Relaxed structures: amorphous SiO2/HfO2 with an oxide layer of 50% Sr and 50% Th

Each slab has the added oxide between SiO2 below and HfO2 above. Learned potentials melted, quenched and relaxed it. DFT then relaxed only its middle, for up to 12 steps.

A slab (Hf24O108Si24Sr4Th4), relaxed in r2SCAN:
164
Lattice="10.5 0 0 0 10.5 0 0 0 29" pbc="T T F"
O 3.771 7.743 5.026
O 9.585 5.311 5.129
O 9.933 0.17 5.304
O 9.465 2.635 5.252
O 1.26 6.575 5.303
O 5.697 9.625 5.306
O 1.648 9.165 5.404
O 7.476 1.032 5.667
Si 2.315 7.725 5.722
O 9.752 8.157 5.682
O 6.062 6.858 5.797
Si 5.131 8.196 5.813
Si 10.224 6.617 5.867
Si 9.016 1.282 6.02
O 4.958 1.707 6.003
Si 0.182 9.459 6.02
Si 6.038 0.501 6.129
Si 9.757 3.975 6.057
O 5.662 4.224 6.371
O 0.708 3.971 6.774
Si 4.71 3.021 6.941
O 3.136 3.356 6.969
Si 5.891 5.716 6.971
O 8.655 4.036 7.246
O 2.402 7.455 7.332
O 9.818 6.382 7.439
O 4.741 8.423 7.383
O 9.345 1.273 7.641
O 0.458 9.829 7.595
O 6.136 0.165 7.689
Si 1.774 3.389 7.84
O 4.539 5.926 7.862
O 7.151 5.95 7.96
Si 8.667 5.42 8.08
Si 3.788 7.325 8.139
O 1.317 1.88 8.27
Si 0.189 0.711 8.429
O 5.104 2.772 8.485
O 2.05 4.158 9.239
Si 6.16 10.455 9.316
O 8.932 5.275 9.674
O 3.517 7.722 9.687
O 4.668 10.065 9.738
O 7.171 9.259 9.815
O 10.265 0.384 9.941
O 2.17 10.141 9.851
Si 5.606 2.817 9.998
O 6.374 1.373 10.166
O 6.605 4.048 10.322
Si 3.443 9.277 10.377
Sr 0.69 6.294 10.491
O 4.203 3.067 10.802
Si 2.708 3.775 10.778
O 6.92 6.613 10.758
Si 0.858 10.075 10.84
Si 7.707 5.146 10.855
Si 7.114 8.255 11.156
O 0.657 8.546 11.184
O 1.653 2.734 11.421
O 2.691 5.218 11.425
O 3.345 9.119 11.948
O 8.514 8.211 11.952
Sr 4.632 6.529 12.071
O 5.926 8.69 12.085
O 8.392 4.746 12.208
O 1.05 0.325 12.27
O 10.43 6.572 12.732
Si 1.398 1.859 12.799
Si 9.222 7.54 13.247
Sr 4.965 0.103 13.459
O 0.101 2.371 13.595
Th 1.606 8.402 13.58
O 2.745 1.792 13.678
O 3.32 7.177 13.874
O 9.817 8.801 14.15
O 5.565 5.798 14.188
Th 9.628 4.458 14.299
O 8.497 6.684 14.436
O 5.17 3.007 14.645
O 8.279 2.965 15.107
Si 5.193 4.546 15.115
O 0.763 6.808 15.201
O 4.88 9.05 15.228
O 2.043 9.922 15.194
O 1.147 4.028 15.423
O 6.569 0.574 15.467
Sr 9.45 0.721 15.529
Hf 4.465 7.15 15.51
O 3.702 4.954 15.687
Th 2.747 2.514 15.939
Hf 9.534 7.606 16.104
Hf 6.628 2.396 16.226
O 6.262 4.55 16.392
O 8.328 9.21 16.379
Hf 1.657 5.567 16.695
O 2.825 7.327 16.706
O 6.2 7.337 16.672
Hf 6.338 9.409 16.718
O 9.826 5.531 16.751
Hf 2.335 9.347 17.069
O 4.67 2.15 17.21
O 1.305 0.924 17.344
O 0.511 8.406 17.379
O 7.909 1.897 17.637
O 2.492 3.861 17.725
O 4.291 9.173 17.845
O 8.476 7.066 17.979
Hf 6.583 5.814 18.102
O 4.648 6.109 18.428
Si 9.617 5.829 18.47
O 0.783 5.998 18.566
O 6.734 9.488 18.714
O 8.671 4.63 18.933
O 6.276 4.058 19.009
O 2.039 9.587 19.145
Th 4.252 3.146 19.232
Hf 0.892 0.782 19.319
Hf 7.881 2.727 19.449
Hf 4.524 7.869 19.37
Hf 0.918 7.941 19.5
Hf 8.186 8.552 19.578
O 9.939 9.537 19.6
O 2.592 1.678 19.944
O 9.697 1.755 19.924
O 6.442 7.107 19.893
O 6.196 1.773 20.017
O 9.623 6.9 19.992
O 2.752 7.168 19.999
O 0.96 2.99 21.615
O 4.466 2.989 21.609
O 7.964 2.99 21.612
O 0.965 8.24 21.625
O 4.467 8.241 21.625
O 7.969 8.244 21.627
O 0.965 0.463 21.813
O 4.465 0.461 21.812
O 7.965 0.462 21.82
O 0.966 5.715 21.813
O 4.466 5.715 21.808
O 7.965 5.717 21.814
Hf 2.715 1.579 22.095
Hf 6.215 1.577 22.097
Hf 9.714 1.58 22.101
Hf 2.716 6.832 22.106
Hf 6.216 6.832 22.105
Hf 9.716 6.833 22.107
Hf 0.965 4.243 23.199
Hf 4.465 4.242 23.194
Hf 7.963 4.242 23.197
Hf 0.965 9.497 23.208
Hf 4.464 9.496 23.209
Hf 7.965 9.494 23.212
O 2.715 0.146 23.63
O 6.212 0.143 23.633
O 9.716 0.145 23.634
O 6.214 2.948 23.566
O 9.711 2.95 23.572
O 2.716 2.95 23.565
O 2.717 5.39 23.627
O 6.213 5.389 23.627
O 9.715 5.39 23.627
O 2.715 8.202 23.579
O 6.216 8.2 23.581
O 9.718 8.202 23.582

A slab (Hf24O108Si24Sr4Th4), relaxed in r2SCAN:
164
Lattice="10.5 0 0 0 10.5 0 0 0 30" pbc="T T F"
O 0.125 0.099 5.464
O 0.422 7.996 5.522
O 2.744 9.601 5.671
O 8.546 9.056 5.768
O 8.246 1.367 5.889
Si 1.164 9.407 5.93
O 8.871 6.288 6.031
O 7.656 3.997 6.073
Si 9.131 0.048 6.171
Si 9.46 7.758 6.252
O 4.395 0.877 6.621
O 6.388 6.367 6.608
O 4.925 8.612 6.686
Si 7.702 5.45 6.807
Si 7.792 2.586 6.878
Si 3.871 9.848 6.856
O 3.899 6.18 7.328
O 3.931 3.467 7.432
Si 5.206 7.167 7.369
O 6.352 2.299 7.532
O 1.158 9.436 7.542
Si 4.771 2.083 7.664
O 9.299 10.493 7.8
O 9.624 7.905 7.887
O 8.867 2.793 8.089
Si 3.706 4.853 8.264
Si 10.282 9.322 8.348
O 7.91 5.144 8.413
O 3.472 9.816 8.444
O 5.641 7.363 8.934
O 2.251 5.004 8.963
O 4.45 1.598 9.177
Si 8.786 3.986 9.2
O 10.331 4.386 9.336
O 4.759 5 9.525
Si 3.744 0.245 9.697
Si 1.253 4.288 10.04
O 10.28 9.503 9.95
O 2.202 0.354 10.14
Si 5.278 6.417 10.199
O 1.688 2.788 10.486
O 8.131 3.925 10.678
O 4.088 7.174 11.009
O 4.596 10.448 11.035
O 6.616 6.132 11.076
Si 1.714 1.369 11.247
O 8.345 0.486 11.344
Si 9.674 10.172 11.312
O 1.115 4.903 11.538
Si 7.898 5.29 11.607
O 9.305 6.162 11.566
O 1.398 7.39 11.616
O 0.364 0.774 11.896
Si 0.354 6.243 12.102
Si 2.962 7.316 12.205
Si 4.513 0.93 12.348
O 9.743 8.95 12.427
O 2.843 1.355 12.464
O 5.286 2.294 12.476
O 3.065 8.784 12.98
Sr 7.652 1.903 13.1
O 7.62 4.714 13.081
O 3.12 6.139 13.221
Sr 3.154 3.865 13.4
O 4.95 10.45 13.568
O 0.269 6.145 13.74
Si 9.195 8.844 13.948
Si 4.148 9.17 14.149
Sr 1.223 0.299 14.31
O 8.256 7.596 14.305
O 1.149 2.795 14.507
O 8.845 10.312 14.486
O 5.037 7.939 14.612
O 0.12 8.491 14.904
O 9.073 3.359 15.19
Th 8.072 5.492 15.15
Si 0.558 6.905 15.176
O 4.179 4.717 15.45
O 3.273 9.7 15.465
Si 0.042 2.858 15.672
O 4.924 1.612 15.896
O 1.956 6.765 15.96
O 9.995 6.196 16.194
O 0.111 1.357 16.413
Th 4.345 6.855 16.395
O 6.452 5.993 16.596
Hf 4.402 3.353 16.801
Sr 9.106 9.832 16.863
Hf 4.191 0.228 17.019
O 0.502 3.669 17.051
O 5.632 9.35 17.159
O 2.942 2.064 17.466
O 6.25 3.332 17.482
O 3.904 4.863 18.202
Th 1.155 5.705 18.197
Hf 1.099 2.042 18.283
O 10.405 7.727 18.545
O 2.759 10.34 18.603
O 0.122 0.134 18.688
O 7.854 0.292 18.737
O 5.17 7.343 18.693
O 2.563 7.489 18.695
O 7.752 7.54 18.813
O 8.206 3.738 18.904
O 5.245 0.685 18.969
Hf 6.778 2.141 19.047
Th 6.458 5.406 18.962
Hf 6.381 9.071 19.058
O 1.712 3.762 19.24
Hf 1.248 9.039 19.258
O 5.385 3.195 19.948
O 10.244 5.608 19.999
O 10.329 2.144 20.076
Hf 9.211 0.334 20.347
Hf 3.538 4.014 20.284
Hf 3.871 7.283 20.338
Hf 9.117 7.408 20.289
Hf 3.787 0.267 20.36
Hf 9.354 3.877 20.47
O 5.024 9.085 20.533
O 4.97 5.64 20.632
O 10.325 9.093 20.727
O 2.863 2.032 20.77
O 7.849 2.017 20.837
O 7.884 5.65 20.841
O 2.467 5.745 20.801
O 7.788 9.179 20.79
O 2.518 9.133 20.86
O 3.721 0.376 22.472
O 8.973 0.377 22.483
O 3.721 3.883 22.477
O 8.972 3.88 22.485
O 3.72 7.376 22.474
O 8.973 7.374 22.484
O 1.194 0.376 22.67
O 6.446 0.377 22.674
O 1.192 3.88 22.664
O 6.447 3.878 22.674
O 1.191 7.373 22.67
O 6.445 7.377 22.676
Hf 2.31 2.129 22.952
Hf 7.563 2.127 22.964
Hf 2.312 5.627 22.956
Hf 7.563 5.629 22.968
Hf 2.309 9.125 22.954
Hf 7.561 9.127 22.966
Hf 4.971 0.376 24.058
Hf 10.228 0.375 24.065
Hf 4.975 3.877 24.061
Hf 10.229 3.876 24.065
Hf 4.971 7.377 24.062
Hf 10.226 7.374 24.068
O 3.678 2.128 24.426
O 8.933 2.127 24.439
O 3.677 5.636 24.435
O 8.93 5.633 24.444
O 3.678 9.128 24.427
O 8.934 9.128 24.437
O 0.876 2.129 24.481
O 6.12 2.127 24.485
O 0.875 5.622 24.488
O 6.119 5.625 24.489
O 0.876 9.124 24.487
O 6.12 9.127 24.49

A slab (Hf24O108Si24Sr4Th4), relaxed in r2SCAN:
164
Lattice="10.5 0 0 0 10.5 0 0 0 29" pbc="T T F"
O 7.008 1.477 5.041
O 7.602 4.289 5.074
O 7.91 9.407 5.127
O 3.692 1.853 5.242
O 3.615 4.779 5.342
O 8.846 6.849 5.3
O 2.352 7.379 5.417
O 5.194 10.15 5.446
O 0.074 8.82 5.65
O 2.514 9.981 5.744
Si 6.789 10.482 5.686
Si 7.038 2.917 5.811
Si 7.943 5.652 5.947
Si 9.007 8.393 5.853
Si 3.836 0.393 5.996
Si 3.943 3.288 5.996
Si 1.629 8.667 6.138
Si 2.973 6.073 6.165
O 6.534 6.389 6.259
O 5.534 3.272 6.352
O 1.665 5.462 6.916
O 8.116 2.613 6.977
O 2.869 3.189 7.226
O 4.109 6.675 7.171
O 8.678 5.124 7.311
O 6.96 10.434 7.307
O 0.127 3.354 7.53
O 8.649 8.45 7.451
O 3.984 0.674 7.601
Si 5.672 6.67 7.59
Si 1.584 4.051 7.694
Si 9.042 3.619 7.825
O 1.655 8.47 7.764
Si 7.398 9.168 8.227
O 6.181 8.06 8.286
O 5.913 5.393 8.558
Si 3.613 0.553 9.194
O 1.369 4.383 9.3
Si 1.809 8.602 9.348
O 9.127 3.506 9.425
O 2.338 10.118 9.526
O 7.949 9.828 9.562
O 2.927 7.573 9.929
O 3.202 1.902 10.007
O 4.9 10.406 9.965
Si 0.096 3.737 10.139
O 0.412 8.364 10.086
Si 5.986 5.425 10.207
O 0.653 2.316 10.667
O 5.402 6.876 10.651
O 4.933 4.348 10.825
O 7.446 5.215 10.877
Si 7.962 10.231 11.114
Si 3.927 7.327 11.167
Si 2.159 2.146 11.255
O 10.179 4.762 11.333
O 7.819 1.284 11.5
O 9.075 7.128 11.462
Si 5.11 9.989 11.518
Si 10.233 8.276 11.57
O 6.648 9.425 11.694
Si 8.782 5.576 11.757
O 9.322 9.662 11.765
O 2.529 3.652 11.856
O 4.181 8.714 11.974
Si 3.872 4.544 12.051
O 3.426 6.114 12.124
O 2.198 1.204 12.549
O 4.952 0.626 12.61
O 0.702 8.274 12.796
Si 8.117 1.815 13.063
O 9.687 2.267 13.117
O 8.718 5.172 13.31
O 4.506 4.052 13.447
O 7.114 2.991 13.523
Sr 0.062 10.252 13.979
O 7.958 0.555 14.058
Th 0.131 4.084 14.068
Th 3.809 1.629 14.237
Sr 6.518 9.044 14.166
O 7.147 6.667 14.741
Th 6.335 4.651 14.77
O 2.178 3.264 15.223
O 1.113 5.708 15.316
O 2.323 0.468 15.534
O 8.753 9.044 15.525
O 4.909 10.357 15.461
O 9.884 2.914 15.803
O 4.476 5.822 15.764
O 5.409 2.65 15.851
Hf 2.712 5.062 16.218
Hf 8.134 7.409 16.342
Sr 7.883 0.768 16.502
O 6.327 7.882 16.938
Hf 3.621 10.004 16.883
Th 0.978 2.269 17.176
O 8.908 5.709 17.21
O 9.921 0.709 17.738
O 3.209 3.466 17.703
O 5.876 4.706 17.725
Hf 5.12 2.876 17.77
Hf 5.113 6.642 17.943
O 1.982 0.261 18.005
O 3.035 5.951 18.014
O 3.849 8.367 18.047
O 4.524 0.814 18.149
O 0.862 4.48 18.092
O 9.167 8.151 18.125
O 1.15 7.896 18.16
Hf 10.435 6.272 18.434
O 6.824 2.16 18.692
Hf 0.173 9.624 18.701
O 6.998 9.754 19.236
Sr 7.63 4.572 19.372
O 6.572 6.751 19.353
Hf 2.507 4.507 19.551
O 1.703 2.515 19.663
Hf 2.634 7.703 19.66
Hf 2.847 0.847 19.772
Hf 7.963 8.088 19.766
Hf 5.98 0.72 19.864
O 4.433 2.425 20.139
O 1.389 6.111 20.051
O 4.056 6.16 20.145
O 9.268 6.282 20.082
O 1.727 9.572 20.108
O 9.492 9.532 20.265
O 4.4 9.952 20.282
O 2.945 0.908 21.83
O 8.194 0.891 21.83
O 2.945 4.402 21.823
O 8.195 4.391 21.824
O 2.944 7.91 21.827
O 8.194 7.894 21.828
O 0.224 0.901 22.026
O 5.474 0.899 22.023
O 0.224 4.399 22.025
O 5.474 4.399 22.019
O 0.222 7.903 22.027
O 5.474 7.902 22.021
Hf 4.359 2.649 22.309
Hf 9.61 2.648 22.311
Hf 9.612 6.148 22.31
Hf 4.362 6.15 22.305
Hf 4.357 9.651 22.312
Hf 9.608 9.651 22.314
Hf 1.694 0.904 23.417
Hf 6.943 0.894 23.414
Hf 1.699 4.401 23.412
Hf 6.947 4.394 23.409
Hf 1.696 7.904 23.414
Hf 6.945 7.894 23.412
O 5.798 2.647 23.837
O 8.239 2.642 23.782
O 0.549 2.653 23.842
O 2.992 2.657 23.785
O 5.801 6.147 23.833
O 8.244 6.138 23.783
O 0.554 6.153 23.837
O 2.995 6.154 23.778
O 5.797 9.647 23.84
O 8.239 9.639 23.788
O 0.547 9.656 23.843
O 2.99 9.655 23.787

A slab (Hf24O108Si24Sr4Th4), relaxed in r2SCAN:
164
Lattice="10.5 0 0 0 10.5 0 0 0 29" pbc="T T F"
O 0.666 5.363 5.042
O 9.705 2.914 5.124
O 2.442 7.147 5.411
O 4.953 0.424 5.482
O 10.183 0.298 5.551
O 7.594 1.298 5.562
O 0.193 8.203 5.648
O 2.316 9.972 5.649
Si 9.18 1.547 5.9
Si 10.303 4.247 5.857
O 4.221 5.457 5.89
Si 0.956 6.766 5.865
O 5.508 2.968 6.018
O 4.506 8.368 6.11
Si 0.749 9.684 6.114
Si 6.073 1.426 6.164
O 6.653 5.391 6.155
Si 3.874 9.891 6.185
O 9.153 5.271 6.316
Si 3.725 6.947 6.347
Si 5.353 4.503 6.535
O 0.578 3.699 7.179
Si 7.882 5.614 7.161
O 9.308 1.839 7.499
O 0.909 6.389 7.464
O 6.154 0.969 7.73
O 0.769 9.697 7.747
O 3.804 10.355 7.749
O 7.91 7.113 7.811
O 3.369 6.848 7.944
O 5.13 4.514 8.156
Si 10.492 2.656 8.274
O 7.689 4.542 8.382
Si 2.011 6.292 8.65
Si 4.909 0.551 8.699
O 1.204 1.643 8.652
O 4.188 2.103 8.989
Si 0.894 0.089 9.071
O 2.645 4.646 9.072
Si 4.083 3.759 9.197
Si 7.898 7.478 9.404
O 9.887 3.222 9.656
O 7.84 9.039 9.694
O 9.956 0.014 9.756
Si 7.786 5.215 9.873
O 9.01 6.359 9.972
O 1.623 6.987 10.008
O 5.133 10.21 10.025
O 6.684 6.483 10.094
O 7.902 1.387 10.229
O 1.934 10.086 10.177
Si 8.526 10.356 10.447
Si 8.754 2.682 10.744
O 4.612 3.867 10.763
O 7.828 4.036 10.931
Si 1.978 6.883 11.643
Si 4.88 10.395 11.629
Si 1.827 9.893 11.81
O 5.253 1.451 11.939
O 3.577 6.859 11.891
O 8.608 10.073 11.988
O 9.531 2.493 12.115
Si 4.883 3.031 12.161
Sr 1.42 3.214 12.189
O 1.11 5.663 12.221
O 1.448 8.363 12.195
O 3.37 10.238 12.223
O 5.728 9.311 12.427
O 0.871 0.436 12.56
O 6.199 3.662 12.908
Th 5.638 6.986 12.857
O 3.592 3.144 13.11
Hf 9.416 0.693 13.468
Sr 9.499 5.373 13.47
O 7.745 6.984 13.645
O 7.595 1.528 13.932
Si 6.852 2.921 14.267
O 4.683 5.751 14.471
O 10.381 2.033 14.649
O 9.528 9.566 14.614
Sr 5.314 0.111 14.742
O 7.82 4.058 14.923
O 1.167 4.336 14.91
O 5.658 8.114 14.912
O 5.549 2.556 15.148
Th 3.746 3.889 15.502
Si 0.758 2.91 15.635
Th 8.065 8.228 15.598
O 2.435 6.924 15.7
Sr 1.259 9.477 15.772
O 2.136 2.162 16.001
O 9.537 6.051 15.953
Hf 4.368 7.092 16.09
O 3.43 10.396 16.263
O 6.95 10.005 16.375
Hf 0.972 5.922 16.691
Hf 8.512 4.312 16.831
O 10.352 3.409 16.953
O 4.716 5.397 17.076
O 7.607 2.711 17.421
O 2.19 4.453 17.439
O 10.192 10.228 17.396
O 4.264 2.879 17.633
O 0.873 7.74 17.57
O 4.791 8.25 17.683
Hf 3.336 1.138 17.756
O 7.582 7.912 17.889
Hf 6.453 9.795 18.278
O 7.972 5.132 18.56
O 4.826 0.29 18.727
O 1.514 1.528 18.667
O 0.272 5.498 18.771
Hf 0.989 3.558 18.931
Hf 4.262 4.507 18.948
O 7.811 0.579 19.143
O 2.938 6.264 19.226
Th 10.186 0.222 19.307
Hf 7.584 2.586 19.354
O 5.559 6.097 19.526
Hf 7.399 6.794 19.503
Hf 0.966 7.263 19.475
Hf 4.206 7.759 19.521
O 9.593 2.944 19.759
O 5.888 3.453 19.921
O 9.756 8.45 19.942
O 2.649 3.669 19.978
O 6.143 8.558 19.998
O 2.423 8.707 19.956
O 0.771 2.026 21.633
O 4.274 2.024 21.629
O 7.772 2.028 21.628
O 0.779 7.277 21.615
O 4.274 7.275 21.626
O 7.773 7.278 21.619
O 0.779 4.552 21.818
O 4.277 4.551 21.819
O 7.777 4.555 21.816
O 0.777 9.807 21.812
O 4.278 9.803 21.825
O 7.775 9.805 21.819
Hf 2.527 3.436 22.112
Hf 6.027 3.438 22.108
Hf 9.525 3.44 22.113
Hf 2.526 8.689 22.104
Hf 6.027 8.69 22.109
Hf 9.526 8.692 22.098
Hf 0.775 0.771 23.213
Hf 4.277 0.775 23.214
Hf 7.777 0.776 23.212
Hf 0.779 6.029 23.201
Hf 4.278 6.022 23.209
Hf 7.778 6.027 23.204
O 2.526 2.068 23.588
O 6.024 2.069 23.583
O 9.52 2.072 23.59
O 2.529 4.878 23.634
O 6.027 4.876 23.632
O 9.528 4.883 23.632
O 2.521 7.321 23.579
O 6.03 7.318 23.581
O 9.528 7.323 23.569
O 2.523 10.126 23.633
O 6.029 10.126 23.64
O 9.528 10.128 23.63

A slab (Hf24O108Si24Sr4Th4), relaxed in r2SCAN:
164
Lattice="10.5 0 0 0 10.5 0 0 0 30" pbc="T T F"
O 9.567 7.525 5.335
O 6.724 8.22 5.314
O 1.742 6.793 5.791
O 4.538 7.1 5.835
Si 8.147 7.855 6.103
Si 0.199 6.823 6.313
Si 5.357 8.448 6.252
O 7.968 3.675 6.484
O 10.166 5.298 6.563
Si 3.17 6.574 6.563
O 4.016 9.436 6.594
O 6.979 1.038 6.776
O 5.403 3.307 6.764
O 3.407 5.007 6.815
O 7.877 6.436 6.948
O 8.493 9.266 6.885
Si 6.842 2.643 7.112
Si 8.683 5.002 7.169
O 6.141 8.973 7.609
Si 7.304 10.127 7.597
Si 4.506 4.257 7.73
O 0.11 7.643 7.715
O 3.148 7.397 7.968
Si 3.329 9.028 8.043
O 1.824 9.548 8.292
O 5.345 5.358 8.644
O 6.963 2.756 8.722
O 3.683 3.305 8.742
O 8.854 4.557 8.742
Si 0.592 8.653 8.879
O 7.638 0.006 9.123
O 9.391 1.949 9.369
O 4.172 9.455 9.358
O 10.077 9.801 9.362
Si 8.352 3.183 9.49
Si 9.794 0.611 10.239
Si 5.408 5.658 10.231
Si 3.322 3.701 10.309
O 4.568 7.006 10.288
O 0.93 7.933 10.281
Si 4.875 8.565 10.539
O 2.169 4.791 10.622
Si 7.086 10.436 10.625
O 6.457 8.926 10.738
O 4.706 4.342 10.949
O 6.819 5.926 10.901
O 5.908 0.945 11.024
O 0.698 0.955 11.004
O 8.108 3.379 11.096
O 9.025 7.246 11.095
O 2.976 2.389 11.228
O 8.567 0.254 11.287
Si 10.494 7.754 11.634
O 0.035 4.043 11.783
O 4.176 8.689 11.94
Si 1.842 1.441 12.016
Si 1.329 5.027 12.032
Si 7.818 6.629 11.966
Si 9.039 3.911 12.319
O 0.783 6.502 12.296
O 2.9 0.279 12.549
O 10.262 8.89 12.72
O 8.429 5.328 12.816
Th 5.059 1.828 12.905
O 7.277 7.461 13.215
Si 3.801 9.492 13.258
O 7.204 1.173 13.36
O 1.236 1.977 13.383
O 2.082 4.631 13.383
O 9.011 3.063 13.718
O 5.055 10.305 13.855
O 2.95 8.622 14.238
Sr 7.984 9.504 14.171
Si 7.714 2.294 14.361
O 6.448 3.335 14.351
Sr 1.028 9.961 14.412
O 3.8 2.697 14.645
O 5.286 5.841 15.125
Th 1.648 3.411 15.213
Th 7.512 5.987 15.258
O 8.057 1.567 15.748
Hf 4.947 3.986 15.831
O 0.822 1.276 15.949
O 9.672 6.241 15.893
Sr 3.354 7.066 16.023
O 9.701 9.739 16.015
O 3.071 4.682 16.383
O 7.564 7.913 16.422
O 6.798 4.463 16.794
O 2.735 10.165 16.766
Hf 9.462 1.026 17.025
Si 1.881 0.939 17.17
O 9.942 2.985 17.35
O 2.416 2.424 17.422
Th 9.786 7.853 17.357
O 4.88 3.123 17.619
O 1.495 7.894 17.647
O 4.362 7.903 18.093
Sr 6.338 9.305 18.205
O 0.884 0.419 18.396
O 8.438 0.159 18.514
Hf 2.95 9.049 18.641
O 4.398 0.056 18.787
Hf 3.239 3.76 18.834
Hf 6.345 4.082 18.796
O 4.627 5.374 18.787
O 8.236 5.382 18.769
O 1.13 4.828 18.892
Hf 9.715 3.914 19.062
O 7.806 2.805 19.364
O 9.906 7.404 19.736
O 4.979 2.997 19.969
O 2.581 2.277 20.069
O 6.469 7.65 20.059
O 2.775 7.598 20.189
Hf 8.268 1.069 20.32
O 10.093 2.349 20.26
Hf 1.181 6.265 20.323
Hf 4.664 6.589 20.3
Hf 1.07 0.977 20.409
Hf 4.459 1.152 20.385
Hf 8.116 6.525 20.408
O 6.412 0.273 20.725
O 2.933 5.105 20.796
O 6.418 5.185 20.774
O 2.766 10.305 20.822
O 9.865 5.127 20.878
O 9.865 10.359 20.881
O 1.119 1.056 22.478
O 4.631 1.057 22.475
O 8.124 1.063 22.475
O 1.128 6.305 22.47
O 4.623 6.308 22.473
O 8.123 6.31 22.47
O 1.125 3.776 22.666
O 4.624 3.778 22.663
O 8.124 3.783 22.67
O 1.122 9.028 22.667
O 4.623 9.03 22.672
O 8.123 9.033 22.666
Hf 2.874 4.894 22.953
Hf 6.373 4.896 22.953
Hf 9.875 4.894 22.953
Hf 2.873 10.142 22.958
Hf 6.373 10.148 22.96
Hf 9.873 10.148 22.959
Hf 1.123 2.309 24.061
Hf 4.625 2.311 24.057
Hf 8.124 2.31 24.062
Hf 1.122 7.556 24.056
Hf 4.622 7.557 24.059
Hf 8.122 7.56 24.055
O 2.876 1.013 24.427
O 6.378 1.016 24.435
O 9.871 1.014 24.436
O 2.874 6.261 24.428
O 6.372 6.264 24.427
O 9.876 6.264 24.424
O 2.874 3.455 24.483
O 6.371 3.458 24.482
O 9.875 3.458 24.485
O 2.87 8.704 24.486
O 6.373 8.706 24.485
O 9.871 8.705 24.483

A slab (Hf24O108Si24Sr4Th4), relaxed in r2SCAN:
164
Lattice="10.5 0 0 0 10.5 0 0 0 30" pbc="T T F"
O 8.241 4.316 5.446
O 5.349 4.508 5.579
O 0.232 5.026 5.566
O 10.277 2.437 5.968
O 2.716 5.594 5.979
O 0.695 7.567 6.036
Si 9.689 3.949 6.152
O 0.072 10.287 6.214
Si 6.854 4.629 6.261
O 8.18 1.117 6.408
Si 1.188 6.043 6.383
O 2.595 9.152 6.395
Si 3.985 4.705 6.505
O 5.634 1.477 6.628
O 3.477 3.138 6.743
Si 0.996 9.025 6.703
Si 9.772 1.103 6.766
O 6.851 6.189 6.771
O 5.046 8.304 7.207
Si 7.044 1.832 7.323
Si 4.295 1.884 7.44
O 6.988 3.467 7.412
Si 3.743 9.258 7.544
Si 5.669 6.847 7.71
O 3.729 0.395 7.758
O 9.613 4.097 7.779
O 4.532 5.652 7.755
O 0.929 5.877 7.994
O 0.747 9.041 8.313
O 9.845 1.242 8.418
O 8.327 9.098 8.575
O 7.288 1.22 8.819
O 4.702 2.615 8.825
Si 10.188 5.199 8.817
O 3.22 8.6 8.937
Si 8.601 0.234 9.076
O 8.946 6.193 9.102
O 6.398 7.083 9.135
Si 7.998 7.622 9.354
Si 1.742 8.781 9.605
O 0.119 4.382 10.13
Si 4.123 2.746 10.314
O 2.601 3.348 10.302
O 1.274 7.487 10.475
O 8.883 0.09 10.627
O 1.895 10.046 10.629
O 8.064 8.094 10.915
O 3.974 1.25 10.991
Si 1.27 3.834 11.139
O 5.053 3.639 11.283
O 4.664 6.595 11.436
Si 3.127 0.003 11.625
Si 8.375 9.497 11.774
O 1.755 5.201 11.911
O 4.121 9.229 11.85
Si 1.276 6.755 11.951
O 0.903 2.72 12.228
Si 4.044 7.708 12.408
O 7.048 10.302 12.353
Th 6.148 5.311 12.457
O 10.272 6.819 12.527
O 9.682 9.524 12.704
O 2.475 7.434 12.836
O 2.551 0.528 13.028
Sr 3.443 2.829 13.198
O 7.785 7.929 13.461
Th 0.244 0.742 13.631
Si 7.009 0.83 13.627
Si 9.061 6.908 13.632
O 5.904 2.006 13.735
O 8.238 5.506 13.72
O 4.967 7.454 13.74
O 8.503 1.373 13.966
O 5.016 4.587 14.074
O 1.242 9.397 14.808
Hf 6.359 8.41 14.933
O 6.676 10.36 14.936
O 9.854 7.306 15.031
O 0.554 1.851 15.63
O 3.54 2.417 15.606
Hf 5.647 3.136 15.621
Si 0.053 8.697 15.648
Sr 3.533 6.279 15.738
O 9.433 9.857 15.783
O 7.611 3.277 15.9
O 1.669 4.83 15.924
O 4.727 8.514 16.205
Sr 3.208 10.364 16.239
O 7.14 7.526 16.447
Th 8.235 1.157 16.536
Hf 1.87 3.062 16.482
Sr 8.537 5.525 16.559
O 5.243 4.73 16.75
O 5.896 1.601 16.923
O 0.746 8.204 17.042
O 9.278 2.151 18.346
Th 5.761 8.18 18.305
O 7.229 10.276 18.304
O 1.491 2.767 18.434
O 1.993 10.419 18.371
O 4.061 6.427 18.479
O 9.601 6.955 18.524
Si 0.189 8.195 18.598
O 4.542 10.141 18.594
O 4.168 2.939 18.668
Hf 5.32 4.7 18.748
O 9.957 9.707 18.761
O 6.901 6.001 18.889
Hf 0.515 1.084 19.033
Hf 5.673 1.351 18.971
O 6.748 3.269 19.082
O 1.517 7.924 19.532
Hf 8.377 2.808 20.12
Hf 2.778 3.1 20.149
O 1.812 4.835 20.143
Hf 2.866 6.497 20.146
Hf 8.415 6.599 20.144
O 7.101 8.289 20.13
Hf 8.293 9.925 20.117
Hf 3.115 10.096 20.066
O 7.106 1.149 20.418
O 1.786 1.267 20.547
O 9.114 4.686 20.517
O 4.077 8.275 20.545
O 4.324 1.211 20.597
O 9.64 1.165 20.631
O 4.345 4.774 20.593
O 9.547 8.242 20.711
O 3.1 2.987 22.264
O 8.35 2.981 22.265
O 3.099 6.482 22.264
O 8.349 6.485 22.264
O 3.098 9.981 22.263
O 8.348 9.983 22.265
O 0.38 2.982 22.46
O 5.628 2.982 22.462
O 0.377 6.478 22.461
O 5.628 6.484 22.46
O 0.375 9.981 22.461
O 5.629 9.983 22.461
Hf 4.516 1.232 22.745
Hf 9.764 1.232 22.747
Hf 4.514 4.733 22.747
Hf 9.764 4.73 22.748
Hf 4.514 8.233 22.746
Hf 9.763 8.229 22.747
Hf 7.1 6.482 23.85
Hf 1.85 9.98 23.848
Hf 1.852 2.981 23.851
Hf 7.102 2.982 23.851
Hf 1.851 6.479 23.851
Hf 7.102 9.982 23.852
O 3.148 1.234 24.216
O 8.399 1.235 24.222
O 3.148 4.735 24.223
O 8.396 4.733 24.219
O 3.149 8.232 24.221
O 8.399 8.232 24.223
O 0.707 1.232 24.274
O 5.956 1.232 24.276
O 0.705 4.73 24.277
O 5.955 4.734 24.275
O 0.707 8.23 24.271
O 5.957 8.235 24.274
